Relaxed point defects in CdSnIn2N4 (I-42m)

Each is one defect in a periodic cell, named by the atoms that it adds and removes. Nearby atoms may have rearranged, and its site needn't be the most stable one. Unless it was free, the lattice is the bulk crystal's, which may come from another functional.

N in place of one In atom (Cd8In15N33Sn8, charge +2), loosely relaxed in r2SCAN:
64
Lattice="-10.0762 0 0 0 -10.0762 0 -5.0381 -5.0381 9.835" pbc="T T T"
Sn -2.506 -7.625 0.022
Sn -7.574 -2.531 0.016
Cd -5.008 -0.043 0.013
Cd -10.098 -10.052 0.121
N -1.383 -8.776 1.207
N -3.733 -6.427 1.211
N -6.381 -3.72 1.231
N -1.355 -3.698 1.234
N -6.419 -8.75 1.28
N -8.734 -1.382 1.251
N -3.692 -1.374 1.25
N -9.153 -6.407 1.723
In -2.708 -4.942 2.278
In -2.49 -10.044 2.435
In -7.637 -10.086 2.516
In -5.057 -7.564 2.471
N -10.033 -6.458 2.509
In -10.124 -2.481 2.464
In -5.031 -2.498 2.462
In -7.428 -4.865 2.644
N -10.892 -6.309 3.317
N -11.284 -11.253 3.696
N -6.213 -11.28 3.672
N -3.899 -8.924 3.659
N -6.22 -6.225 3.705
N -3.866 -3.892 3.691
N -8.925 -3.821 3.707
N -8.834 -8.943 3.763
Cd -2.533 -12.582 4.906
Sn -10.065 -10.056 4.877
Sn -5.063 -10.097 4.914
Cd -7.584 -7.602 4.914
Sn -5.026 -5.06 4.942
Cd -7.533 -12.516 4.995
Cd -2.591 -7.733 4.975
Sn -9.914 -4.907 5.101
N -3.828 -6.266 6.112
N -8.961 -11.265 6.183
N -3.879 -11.269 6.15
N -11.246 -8.914 6.164
N -6.202 -8.93 6.175
N -8.87 -6.23 6.207
N -11.304 -3.886 6.16
N -6.214 -3.89 6.156
In -10.079 -12.59 7.397
In -5.057 -12.596 7.368
In -12.621 -10.095 7.354
In -7.59 -10.087 7.358
In -10.082 -7.582 7.397
In -5.043 -7.579 7.369
In -12.599 -5.126 7.366
In -7.513 -5.037 7.452
N -13.807 -13.83 8.564
N -8.776 -13.785 8.589
N -6.414 -11.453 8.59
N -11.483 -11.432 8.624
N -13.758 -8.761 8.608
N -8.736 -8.75 8.608
N -11.426 -6.407 8.621
N -6.34 -6.406 8.603
Sn -12.493 -12.82 9.703
Cd -5.189 -9.973 9.658
Cd -10.096 -10.092 9.809
Sn -7.569 -7.533 9.811

N in place of one In atom (Cd8In15N33Sn8, charge -2), loosely relaxed in r2SCAN:
64
Lattice="-10.0762 0 0 0 -10.0762 0 -5.0381 -5.0381 9.835" pbc="T T T"
Cd -5.024 -10.072 0.035
Sn -7.547 -7.515 0.047
Sn -2.51 -2.448 0.001
Cd -10.041 -10.044 0.106
Sn -7.559 -2.536 0.053
N -1.54 -8.933 1.083
N -8.584 -6.171 1.088
N -3.772 -6.418 1.204
N -1.346 -3.66 1.232
N -6.38 -8.739 1.269
N -6.382 -3.681 1.313
N -8.732 -1.385 1.303
N -3.703 -1.362 1.288
N -10.434 -7.3 2.23
In -2.719 -4.915 2.247
In -7.591 -10.052 2.512
In -2.521 -10.064 2.516
In -5.061 -7.568 2.51
In -7.604 -5.052 2.527
In -10.083 -2.548 2.541
In -5.057 -2.493 2.498
N -11.133 -6.492 2.656
N -11.259 -11.253 3.731
N -6.19 -11.244 3.728
N -6.202 -6.199 3.727
N -3.845 -3.873 3.704
N -8.782 -8.97 3.819
N -3.822 -8.84 3.766
N -8.994 -3.947 3.79
Sn -10.036 -10.057 4.924
Cd -7.609 -7.536 4.94
Cd -7.59 -2.535 4.939
Cd -12.58 -12.601 4.974
Sn -5.037 -10.053 4.963
Cd -12.491 -7.484 4.993
Sn -10.233 -5.2 5.002
Sn -5.027 -5.037 4.952
N -8.897 -11.26 6.191
N -3.868 -11.246 6.19
N -11.228 -8.907 6.188
N -6.198 -8.892 6.205
N -8.875 -6.192 6.248
N -3.841 -6.187 6.187
N -11.281 -3.858 6.224
N -6.185 -3.84 6.173
In -10.077 -12.597 7.364
In -5.033 -12.583 7.436
In -12.586 -10.077 7.407
In -7.57 -10.065 7.392
In -10.065 -7.551 7.42
In -5.025 -7.543 7.392
In -7.528 -5.014 7.412
In -12.595 -5.022 7.454
N -8.778 -13.779 8.566
N -11.403 -11.439 8.573
N -6.419 -11.422 8.625
N -13.75 -8.698 8.592
N -6.338 -6.367 8.61
N -13.763 -13.752 8.656
N -8.725 -8.726 8.654
N -11.424 -6.391 8.651
Sn -7.598 -12.644 9.823
Cd -10.164 -10.064 9.825
Cd -5.037 -10.072 9.827

N in place of one In atom (Cd8In15N33Sn8, charge +3, atomic moments summing to 0.7 μB), loosely relaxed in r2SCAN:
64
Lattice="-10.0762 0 0 0 -10.0762 0 -5.0381 -5.0381 9.835" pbc="T T T"
Sn -7.565 -2.533 0.016
Cd -5.021 -0.048 0.02
Cd -10.033 -0.032 0.06
N -1.486 -8.924 1.089
N -3.723 -6.417 1.228
N -6.374 -3.713 1.236
N -1.352 -3.691 1.233
N -6.412 -8.747 1.287
N -8.722 -1.389 1.263
N -3.689 -1.364 1.255
N -9.16 -6.431 1.697
In -2.712 -4.911 2.281
In -7.63 -10.086 2.516
In -2.537 -10.107 2.517
In -5.056 -7.562 2.479
N -10.046 -6.473 2.477
In -10.117 -2.486 2.467
In -5.042 -2.489 2.473
In -7.419 -4.864 2.645
N -10.908 -6.331 3.283
N -11.271 -11.268 3.713
N -6.213 -11.266 3.68
N -3.895 -8.914 3.677
N -6.215 -6.223 3.703
N -3.87 -3.878 3.695
N -8.921 -3.831 3.703
N -8.844 -8.953 3.76
Cd -2.537 -12.588 4.926
Sn -10.065 -10.061 4.897
Sn -5.072 -10.089 4.929
Cd -7.589 -7.595 4.901
Sn -5.027 -5.053 4.94
Cd -7.531 -12.514 4.993
Cd -2.607 -7.736 5.02
Sn -9.906 -4.906 5.101
N -3.832 -6.25 6.119
N -8.948 -11.261 6.193
N -3.879 -11.26 6.156
N -11.244 -8.917 6.174
N -6.207 -8.903 6.175
N -8.869 -6.232 6.206
N -11.289 -3.882 6.165
N -6.214 -3.884 6.156
In -10.076 -12.584 7.392
In -5.05 -12.596 7.362
In -12.618 -10.096 7.365
In -7.585 -10.065 7.352
In -10.082 -7.58 7.4
In -5.039 -7.565 7.372
In -12.589 -5.122 7.361
In -7.511 -5.039 7.435
N -13.796 -13.823 8.564
N -8.771 -13.793 8.597
N -11.468 -11.431 8.623
N -6.4 -11.439 8.588
N -13.756 -8.751 8.606
N -8.732 -8.742 8.615
N -11.423 -6.403 8.621
N -6.343 -6.388 8.614
Sn -12.471 -12.822 9.7
Cd -5.178 -9.957 9.66
Sn -7.593 -12.598 9.805
Cd -10.1 -10.081 9.814
Sn -7.567 -7.529 9.816

N in place of one In atom (Cd8In15N33Sn8, charge -1, atomic moments summing to 0.7 μB), loosely relaxed in r2SCAN:
64
Lattice="-10.0762 0 0 0 -10.0762 0 -5.0381 -5.0381 9.835" pbc="T T T"
Cd -5.037 -10.073 0.019
Cd -10.076 -5.062 0.008
Sn -7.558 -2.532 0.015
Cd -10.06 -10.007 0.125
Sn -7.592 -7.529 0.061
N -1.476 -8.834 1.174
N -6.386 -8.745 1.246
N -3.756 -6.404 1.192
N -8.671 -6.244 1.164
N -1.354 -3.673 1.218
N -3.702 -1.367 1.247
N -6.374 -3.681 1.262
N -8.726 -1.378 1.262
In -2.723 -4.909 2.242
In -7.591 -10.061 2.492
In -2.516 -10.075 2.467
In -5.066 -7.571 2.47
In -7.569 -5.057 2.465
In -10.087 -2.52 2.486
In -5.058 -2.496 2.462
N -10.513 -7.122 2.615
N -11.179 -6.342 3.205
N -11.262 -11.263 3.702
N -6.198 -11.269 3.7
N -3.876 -8.902 3.702
N -6.2 -6.203 3.696
N -8.925 -3.884 3.721
N -3.858 -3.865 3.687
N -8.778 -8.999 3.805
Cd -12.593 -12.587 4.935
Cd -7.556 -12.578 4.95
Sn -10.037 -10.079 4.905
Sn -5.056 -10.088 4.941
Cd -7.577 -7.574 4.894
Sn -5.035 -5.04 4.924
Sn -10.017 -5.022 5.043
Cd -2.595 -7.684 5.052
N -3.83 -6.198 6.148
N -8.915 -11.276 6.195
N -3.863 -11.254 6.171
N -11.227 -8.918 6.17
N -6.189 -8.899 6.185
N -8.836 -6.213 6.226
N -11.278 -3.86 6.183
N -6.185 -3.859 6.165
In -10.083 -12.589 7.401
In -5.03 -12.59 7.415
In -12.593 -10.095 7.405
In -7.561 -10.075 7.37
In -10.07 -7.556 7.393
In -5.032 -7.551 7.392
In -12.595 -5.029 7.428
In -7.502 -5.016 7.434
N -13.764 -13.764 8.627
N -8.758 -13.782 8.575
N -11.432 -11.451 8.591
N -6.41 -11.426 8.601
N -13.758 -8.717 8.584
N -8.723 -8.732 8.611
N -11.42 -6.392 8.612
N -6.326 -6.366 8.618
Sn -7.563 -12.637 9.834
Cd -10.146 -10.065 9.799
Sn -7.553 -7.509 9.81

Cd in place of one N atom (Cd9In16N31Sn8, charge +3), loosely relaxed in r2SCAN:
64
Lattice="-10.0762 0 0 0 -10.0762 0 -5.0381 -5.0381 9.835" pbc="T T T"
Cd -5.058 -0.035 0.007
N -1.453 -8.778 1.143
N -3.71 -6.381 1.241
N -6.371 -3.7 1.245
N -1.368 -3.715 1.229
N -8.784 -1.446 1.156
N -3.704 -1.366 1.236
N -6.482 -8.72 1.35
N -8.697 -6.481 1.35
In -10.53 -7.296 2.197
In -7.349 -10.516 2.265
In -2.541 -10.108 2.461
In -4.966 -7.561 2.489
In -7.553 -4.956 2.488
In -2.604 -4.979 2.456
In -4.979 -2.586 2.463
In -10.119 -2.549 2.459
Cd -8.015 -7.992 3.061
N -6.152 -11.355 3.734
N -11.207 -11.209 3.664
N -3.859 -8.929 3.689
N -6.295 -6.294 3.707
N -11.353 -6.153 3.716
N -8.926 -3.858 3.686
N -3.904 -3.902 3.737
Sn -5.021 -10.096 4.927
Sn -10.008 -10.011 4.862
Sn -10.095 -5.028 4.917
Cd -12.585 -2.511 4.902
Cd -2.546 -7.577 4.955
Sn -5.072 -5.068 4.967
Cd -7.582 -2.549 4.972
Cd -7.367 -7.383 5.539
N -3.859 -11.283 6.139
N -8.914 -11.227 6.13
N -11.219 -8.897 6.123
N -11.281 -3.869 6.128
N -8.971 -6.152 6.236
N -3.885 -6.242 6.177
N -6.241 -3.889 6.185
N -6.138 -8.978 6.253
In -10.127 -12.582 7.313
In -12.564 -10.123 7.309
In -5.044 -12.604 7.362
In -7.578 -10.114 7.405
In -10.116 -7.566 7.409
In -12.606 -5.043 7.357
In -4.973 -7.579 7.46
In -7.585 -4.982 7.457
N -13.787 -13.788 8.588
N -8.857 -13.767 8.594
N -6.393 -11.459 8.611
N -11.422 -11.427 8.598
N -13.735 -8.834 8.591
N -8.745 -8.739 8.588
N -11.458 -6.384 8.612
N -6.399 -6.4 8.583
Sn -12.607 -12.615 9.77
Sn -7.667 -12.593 9.769
Cd -10.086 -10.083 9.821
Cd -5.07 -10.072 9.801
Sn -12.584 -7.646 9.784
Sn -7.57 -7.568 9.819
Cd -5.048 -5.046 9.816

Cd in place of one Sn atom (Cd9In16N32Sn7, charge -2), relaxed in r2SCAN:
64
Lattice="-10.0762 0 0 0 -10.0762 0 -5.0381 -5.0381 9.835" pbc="T T T"
Cd -10.079 -10.072 0.025
Sn -7.562 -2.513 0
N -6.365 -8.72 1.207
N -1.355 -8.719 1.241
N -8.724 -6.364 1.211
N -3.698 -6.378 1.229
N -6.383 -3.693 1.23
N -1.357 -3.712 1.207
N -3.713 -1.352 1.21
N -8.725 -1.349 1.242
In -2.518 -10.094 2.459
In -7.564 -10.05 2.46
In -10.057 -7.559 2.462
In -5.047 -7.553 2.451
In -7.559 -5.041 2.451
In -2.523 -5.03 2.452
In -10.102 -2.512 2.456
In -5.035 -2.517 2.452
N -11.346 -11.343 3.587
N -8.81 -8.807 3.591
N -6.203 -11.248 3.663
N -3.876 -8.898 3.665
N -11.255 -6.199 3.667
N -6.206 -6.201 3.674
N -8.905 -3.872 3.662
N -3.875 -3.871 3.675
Cd -12.586 -12.578 4.913
Cd -7.574 -12.578 4.921
Cd -10.077 -10.08 4.909
Sn -5.042 -10.072 4.913
Cd -12.581 -7.572 4.924
Cd -7.573 -7.566 4.914
Sn -10.079 -5.033 4.913
Sn -5.04 -5.036 4.914
N -8.815 -11.337 6.242
N -3.881 -11.246 6.163
N -6.202 -8.897 6.163
N -11.335 -8.818 6.24
N -8.905 -6.194 6.164
N -3.874 -6.202 6.154
N -11.254 -3.873 6.163
N -6.207 -3.869 6.152
In -10.061 -12.587 7.371
In -5.049 -12.591 7.375
In -7.565 -10.09 7.369
In -12.595 -10.05 7.37
In -10.102 -7.557 7.368
In -5.035 -7.552 7.378
In -12.6 -5.04 7.377
In -7.56 -5.027 7.376
N -13.779 -13.769 8.597
N -8.727 -13.784 8.617
N -11.433 -11.424 8.587
N -6.369 -11.424 8.615
N -13.792 -8.719 8.619
N -8.728 -8.718 8.586
N -11.433 -6.36 8.618
N -6.383 -6.374 8.598
Sn -12.597 -12.59 9.827
Sn -7.557 -12.594 9.834
Cd -10.078 -10.072 9.809
Cd -5.04 -10.077 9.834
Sn -7.562 -7.556 9.828
Cd -10.077 -5.037 9.833

Cd in place of one Sn atom (Cd9In16N32Sn7, charge -1, atomic moments summing to 0.8 μB), relaxed in r2SCAN:
64
Lattice="-10.0762 0 0 0 -10.0762 0 -5.0381 -5.0381 9.835" pbc="T T T"
Cd -10.079 -10.073 0.008
Cd -5.039 -10.072 0.005
Cd -0.003 -5.038 0.003
N -6.371 -8.716 1.221
N -1.356 -8.72 1.228
N -8.725 -6.372 1.223
N -3.701 -6.375 1.232
N -6.383 -3.693 1.233
N -1.361 -3.708 1.218
N -8.727 -1.35 1.228
N -3.705 -1.352 1.223
In -7.548 -10.079 2.436
In -2.533 -10.065 2.441
In -10.089 -7.541 2.442
In -10.075 -2.532 2.433
In -5.042 -7.551 2.454
In -7.56 -5.036 2.451
In -2.526 -5.034 2.454
In -5.042 -2.515 2.452
N -11.316 -11.317 3.56
N -8.838 -8.833 3.564
N -6.205 -11.248 3.67
N -3.875 -8.894 3.671
N -11.259 -6.2 3.673
N -6.217 -6.209 3.683
N -8.904 -3.872 3.668
N -3.868 -3.859 3.682
Cd -12.577 -12.57 4.92
Cd -7.57 -12.584 4.924
Cd -10.071 -10.086 4.937
Sn -5.04 -10.072 4.916
Cd -12.583 -7.569 4.932
Cd -7.583 -7.574 4.922
Sn -10.079 -5.035 4.915
Sn -5.041 -5.035 4.927
N -8.816 -11.336 6.24
N -3.868 -11.245 6.159
N -6.212 -8.899 6.157
N -11.324 -8.823 6.232
N -8.906 -6.205 6.16
N -3.874 -6.203 6.156
N -11.253 -3.864 6.156
N -6.209 -3.867 6.156
In -10.062 -12.589 7.379
In -5.045 -12.59 7.374
In -7.565 -10.089 7.378
In -12.591 -10.047 7.375
In -10.104 -7.558 7.377
In -5.037 -7.554 7.378
In -12.599 -5.038 7.377
In -7.561 -5.03 7.376
N -13.776 -13.766 8.594
N -8.729 -13.786 8.618
N -11.431 -11.423 8.591
N -6.366 -11.423 8.616
N -13.796 -8.725 8.619
N -8.729 -8.719 8.592
N -11.427 -6.354 8.62
N -6.385 -6.377 8.595
Sn -12.597 -12.591 9.826
Sn -7.564 -12.587 9.828
Cd -10.081 -10.071 9.811
Sn -12.596 -7.556 9.825
Sn -7.561 -7.555 9.827

Cd in place of one In atom (Cd9In15N32Sn8, charge -1), relaxed in r2SCAN:
64
Lattice="-10.0762 0 0 0 -10.0762 0 -5.0381 -5.0381 9.835" pbc="T T T"
Cd -10.079 -10.065 0.01
Sn -2.524 -7.571 0
Cd -10.076 -5.049 0.01
Cd -5.04 -5.036 -0.001
N -1.396 -8.784 1.19
N -6.379 -8.732 1.231
N -3.697 -6.381 1.232
N -8.677 -6.329 1.188
N -6.377 -3.68 1.233
N -1.35 -3.688 1.232
N -8.726 -1.351 1.231
N -3.699 -1.357 1.233
In -7.558 -10.075 2.461
In -2.521 -10.075 2.45
Cd -10.073 -7.556 2.461
In -5.04 -7.555 2.457
In -7.558 -5.036 2.45
In -2.52 -5.039 2.462
In -10.078 -2.517 2.456
In -5.039 -2.517 2.457
N -11.255 -11.254 3.68
N -6.204 -11.256 3.68
N -8.845 -8.952 3.725
N -3.87 -8.905 3.68
N -11.306 -6.163 3.725
N -6.208 -6.207 3.681
N -8.899 -3.858 3.679
N -3.874 -3.856 3.68
Cd -7.556 -12.594 4.92
Sn -10.063 -10.081 4.91
Sn -5.041 -10.077 4.917
Cd -12.587 -7.556 4.911
Cd -7.566 -7.557 4.914
Sn -10.092 -5.031 4.91
Sn -5.037 -5.035 4.918
Cd -2.521 -2.52 4.921
N -8.901 -11.259 6.162
N -3.868 -11.249 6.159
N -11.246 -8.913 6.151
N -6.206 -8.906 6.16
N -8.907 -6.2 6.151
N -3.871 -6.208 6.16
N -11.251 -3.854 6.164
N -6.209 -3.864 6.159
In -10.076 -12.594 7.374
In -5.039 -12.594 7.385
In -12.593 -10.076 7.375
In -7.56 -10.078 7.372
In -10.077 -7.556 7.361
In -5.038 -7.557 7.375
In -12.596 -5.033 7.372
In -7.561 -5.035 7.376
N -13.761 -13.765 8.595
N -8.742 -13.771 8.584
N -11.409 -11.417 8.583
N -6.393 -11.423 8.595
N -13.767 -8.727 8.589
N -8.733 -8.728 8.588
N -11.421 -6.385 8.587
N -6.386 -6.388 8.587
Sn -12.59 -12.579 9.833
Sn -12.594 -7.557 9.829
Sn -7.559 -7.555 9.829
Cd -10.075 -5.04 9.833

Sn in place of one N atom (Cd8In16N31Sn9, charge +1, atomic moments summing to 1.4 μB), loosely relaxed in r2SCAN:
64
Lattice="-10.0762 0 0 0 -10.0762 0 -5.0381 -5.0381 9.835" pbc="T T T"
Cd -10.082 -10.069 0.029
N -8.732 -6.239 1.095
N -6.332 -8.717 1.17
N -1.415 -8.715 1.182
N -3.723 -6.367 1.234
N -6.362 -3.706 1.235
N -1.363 -3.675 1.21
N -8.735 -1.431 1.163
N -3.672 -1.352 1.229
In -7.267 -10.37 2.185
In -10.304 -7.238 2.176
In -7.562 -5.032 2.449
In -2.577 -4.98 2.42
In -4.973 -2.574 2.428
In -10.085 -2.54 2.449
In -2.521 -10.07 2.46
In -5.037 -7.55 2.467
N -6.134 -11.351 3.691
N -11.3 -11.311 3.679
N -3.878 -8.909 3.674
Sn -8.68 -8.659 3.74
N -11.349 -6.129 3.675
N -6.15 -6.137 3.665
N -8.911 -3.874 3.671
N -3.836 -3.839 3.69
Sn -5.035 -10.088 4.912
Cd -12.589 -7.573 4.908
Sn -10.102 -5.027 4.905
Sn -4.982 -4.982 4.93
Cd -7.567 -2.535 4.918
Cd -2.548 -2.544 4.966
Sn -10.206 -10.3 5.109
Cd -7.207 -7.188 5.323
N -3.854 -6.214 6.144
N -3.898 -11.276 6.161
N -11.321 -8.946 6.206
N -6.16 -8.935 6.219
N -8.944 -6.141 6.222
N -11.284 -3.896 6.162
N -6.211 -3.867 6.159
N -8.92 -11.4 6.268
In -10.139 -12.692 7.443
In -5.062 -12.603 7.398
In -12.654 -10.135 7.402
In -7.59 -10.095 7.36
In -10.094 -7.584 7.355
In -4.983 -7.534 7.412
In -12.61 -5.058 7.397
In -7.546 -4.977 7.429
N -13.785 -13.781 8.608
N -8.77 -13.808 8.63
N -11.437 -11.44 8.597
N -6.425 -11.436 8.587
N -13.77 -8.75 8.568
N -8.737 -8.731 8.573
N -11.429 -6.414 8.59
N -6.374 -6.373 8.582
Cd -5.117 -10.01 9.738
Sn -12.626 -12.585 9.827
Sn -7.639 -12.577 9.803
Cd -10.089 -10.085 9.798
Sn -12.573 -7.645 9.787
Sn -7.561 -7.548 9.799
Cd -10.048 -5.11 9.798

Sn in place of one N atom (Cd8In16N31Sn9, charge +3), loosely relaxed in r2SCAN:
64
Lattice="-10.0762 0 0 0 -10.0762 0 -5.0381 -5.0381 9.835" pbc="T T T"
Sn -2.599 -7.639 0.015
Cd -5.115 -10.1 0.083
N -8.717 -6.316 1.124
N -1.364 -8.795 1.228
N -3.765 -6.418 1.198
N -1.395 -3.731 1.154
N -6.287 -3.643 1.164
N -8.777 -1.374 1.196
N -3.687 -1.34 1.23
N -6.526 -8.768 1.323
In -10.312 -7.278 2.148
In -7.548 -4.894 2.284
In -5.06 -7.615 2.427
In -2.644 -5.005 2.381
In -10.143 -2.546 2.38
In -7.645 -10.189 2.529
In -2.515 -10.116 2.499
In -5.018 -2.499 2.466
N -11.363 -6.161 3.605
N -6.288 -6.222 3.618
N -8.917 -3.867 3.584
N -11.244 -11.306 3.671
N -6.22 -11.283 3.688
N -3.897 -8.927 3.66
N -3.933 -3.902 3.671
Sn -8.092 -7.255 4.028
Sn -9.923 -10.178 4.822
Cd -2.506 -7.609 4.844
Sn -10.166 -4.968 4.791
Sn -5.023 -10.128 4.903
Sn -5.073 -5.078 4.915
Cd -7.563 -2.578 4.872
Cd -2.543 -2.556 4.876
N -11.191 -8.981 6.014
N -3.844 -11.304 6.125
N -8.968 -6.175 6.067
N -3.835 -6.24 6.085
N -11.271 -3.891 6.109
N -6.212 -3.873 6.132
N -8.909 -11.39 6.17
N -6.009 -9.158 6.425
Cd -7.478 -7.67 6.607
In -12.532 -10.155 7.29
In -10.282 -7.582 7.333
In -12.617 -5.027 7.324
In -10.136 -12.659 7.366
In -5.013 -12.622 7.356
In -4.784 -7.581 7.425
In -7.591 -4.887 7.378
In -7.579 -10.37 7.457
N -8.709 -8.699 8.437
N -6.434 -6.454 8.445
N -13.784 -13.813 8.574
N -8.837 -13.826 8.639
N -11.42 -11.468 8.585
N -13.603 -8.785 8.597
N -11.445 -6.333 8.571
N -6.357 -11.568 8.683
Cd -10.077 -10.084 9.746
Cd -5.052 -10.02 9.695
Sn -12.617 -12.633 9.797
Sn -7.601 -7.553 9.81
Sn -12.553 -7.523 9.83
Cd -5.067 -5.073 9.771

Sn in place of one N atom (Cd8In16N31Sn9, charge +5), loosely relaxed in r2SCAN:
64
Lattice="-10.0762 0 0 0 -10.0762 0 -5.0381 -5.0381 9.835" pbc="T T T"
N -1.422 -8.784 1.156
N -3.646 -6.346 1.188
N -1.366 -3.697 1.235
N -6.346 -3.645 1.195
N -8.788 -1.414 1.159
N -3.696 -1.364 1.246
N -6.513 -8.645 1.411
N -8.625 -6.532 1.424
In -7.324 -10.537 2.249
In -10.537 -7.295 2.211
In -2.536 -10.102 2.449
In -4.818 -7.543 2.439
In -7.545 -4.823 2.44
In -10.111 -2.539 2.444
In -2.584 -4.963 2.459
In -4.968 -2.578 2.467
Sn -7.771 -7.78 2.976
N -6.295 -6.296 3.579
N -6.156 -11.345 3.738
N -11.232 -11.232 3.658
N -3.838 -8.929 3.688
N -11.344 -6.156 3.722
N -3.942 -3.942 3.722
N -8.929 -3.836 3.682
Sn -5.018 -10.086 4.919
Sn -10.089 -5.019 4.907
Cd -2.568 -2.569 4.909
Cd -2.546 -7.567 4.955
Sn -5.104 -5.105 4.955
Cd -7.573 -2.551 4.964
Sn -10.223 -10.224 5.084
Cd -7.482 -7.49 5.66
N -3.86 -11.284 6.122
N -11.281 -3.866 6.117
N -8.898 -11.28 6.187
N -11.271 -8.886 6.178
N -3.903 -6.255 6.16
N -8.994 -6.148 6.239
N -6.257 -3.909 6.161
N -6.139 -8.996 6.257
In -5.047 -12.622 7.32
In -12.621 -5.045 7.322
In -10.135 -12.648 7.368
In -12.638 -10.129 7.363
In -7.564 -10.129 7.44
In -10.133 -7.551 7.441
In -7.583 -4.994 7.449
In -4.988 -7.572 7.455
N -13.794 -13.793 8.564
N -8.837 -13.791 8.622
N -6.355 -11.48 8.6
N -11.416 -11.417 8.592
N -13.766 -8.819 8.615
N -8.738 -8.73 8.575
N -6.402 -6.398 8.581
N -11.472 -6.343 8.609
Sn -12.611 -12.616 9.71
Sn -7.621 -12.609 9.755
Cd -10.076 -10.072 9.811
Cd -5.123 -10.04 9.781
Sn -12.601 -7.609 9.764
Sn -7.571 -7.562 9.816
Cd -10.068 -5.107 9.832
Cd -5.05 -5.046 9.795

Sn in place of one N atom (Cd8In16N31Sn9, charge -1), relaxed in r2SCAN:
64
Lattice="-10.0762 0 0 0 -10.0762 0 -5.0381 -5.0381 9.835" pbc="T T T"
Sn -7.568 -7.569 0.011
Cd -10.069 -10.072 0.062
N -6.254 -8.739 1.088
N -8.738 -6.283 1.131
N -8.727 -1.462 1.146
N -1.43 -8.72 1.177
N -3.723 -6.36 1.242
N -6.356 -3.725 1.235
N -1.361 -3.68 1.209
N -3.673 -1.366 1.202
In -7.329 -10.295 2.211
In -10.271 -7.341 2.27
In -2.567 -4.985 2.429
In -4.972 -2.575 2.422
In -2.534 -10.083 2.451
In -5.066 -7.562 2.458
In -7.56 -5.049 2.463
In -10.086 -2.522 2.454
N -6.115 -11.361 3.664
N -11.353 -11.344 3.676
N -3.883 -8.907 3.67
N -11.347 -6.125 3.684
N -6.112 -6.106 3.663
N -8.915 -3.874 3.674
N -3.822 -3.832 3.684
Sn -8.61 -8.685 3.75
Cd -7.576 -12.575 4.906
Sn -5.057 -10.085 4.905
Cd -2.518 -7.574 4.913
Sn -10.094 -5.032 4.923
Sn -4.969 -4.968 4.926
Cd -2.556 -12.621 4.981
Sn -10.243 -10.225 5.039
Cd -7.24 -7.178 5.302
N -6.204 -3.846 6.147
N -8.961 -11.363 6.231
N -3.915 -11.276 6.159
N -11.377 -8.955 6.237
N -6.124 -8.928 6.249
N -3.854 -6.201 6.156
N -11.292 -3.895 6.17
N -8.945 -6.08 6.287
In -7.595 -10.09 7.319
In -10.09 -7.593 7.316
In -10.136 -12.669 7.424
In -5.063 -12.594 7.406
In -12.678 -10.142 7.414
In -4.972 -7.539 7.422
In -12.604 -5.058 7.412
In -7.522 -4.955 7.436
N -13.789 -13.78 8.614
N -8.75 -13.771 8.605
N -11.451 -11.442 8.597
N -6.435 -11.422 8.582
N -13.786 -8.771 8.597
N -8.737 -8.735 8.559
N -11.43 -6.441 8.576
N -6.363 -6.367 8.589
Cd -10.024 -5.12 9.743
Sn -7.638 -12.566 9.811
Cd -10.087 -10.093 9.789
Cd -5.109 -10.044 9.772
Sn -12.569 -7.659 9.792
Sn -7.553 -7.559 9.785

Sn in place of one N atom (Cd8In16N31Sn9, charge +2, atomic moments summing to 0.7 μB), loosely relaxed in r2SCAN:
64
Lattice="-10.0762 0 0 0 -10.0762 0 -5.0381 -5.0381 9.835" pbc="T T T"
Sn -2.575 -7.633 0.032
Cd -5.118 -10.091 0.068
N -8.744 -6.317 1.105
N -1.399 -3.731 1.148
N -1.354 -8.786 1.247
N -3.761 -6.414 1.193
N -6.298 -3.646 1.168
N -8.781 -1.377 1.187
N -3.705 -1.338 1.226
N -6.532 -8.767 1.311
In -10.208 -7.378 2.275
In -7.577 -4.914 2.275
In -5.066 -7.606 2.417
In -2.626 -5.02 2.384
In -10.148 -2.548 2.377
In -7.67 -10.177 2.536
In -2.527 -10.113 2.492
In -5.029 -2.503 2.469
N -11.354 -6.164 3.605
N -6.267 -6.164 3.564
N -8.924 -3.862 3.581
N -11.274 -11.322 3.655
N -6.224 -11.272 3.686
N -3.907 -8.921 3.657
N -3.921 -3.896 3.663
Sn -7.962 -7.356 4.109
Sn -9.935 -10.167 4.765
Cd -2.513 -7.598 4.838
Sn -10.157 -4.983 4.794
Sn -5.036 -10.114 4.912
Sn -5.075 -5.068 4.896
Cd -7.574 -2.573 4.864
Cd -2.543 -2.56 4.873
N -11.194 -8.981 6
N -8.931 -11.374 6.145
N -3.84 -11.304 6.111
N -3.845 -6.231 6.083
N -8.977 -6.145 6.091
N -11.272 -3.889 6.104
N -6.213 -3.868 6.123
N -5.979 -9.179 6.475
Cd -7.475 -7.676 6.672
In -5.014 -12.613 7.344
In -12.532 -10.151 7.28
In -10.283 -7.574 7.312
In -12.617 -5.022 7.318
In -10.134 -12.657 7.357
In -7.591 -10.379 7.439
In -4.778 -7.577 7.432
In -7.597 -4.878 7.375
N -8.72 -8.701 8.443
N -6.435 -6.445 8.459
N -13.788 -13.809 8.565
N -8.829 -13.809 8.646
N -11.423 -11.468 8.577
N -13.598 -8.787 8.598
N -11.448 -6.335 8.565
N -6.366 -11.569 8.665
Cd -5.062 -10.036 9.697
Sn -12.63 -12.621 9.794
Cd -10.086 -10.086 9.752
Sn -7.61 -7.552 9.818
Sn -12.553 -7.525 9.83
Cd -5.069 -5.059 9.782
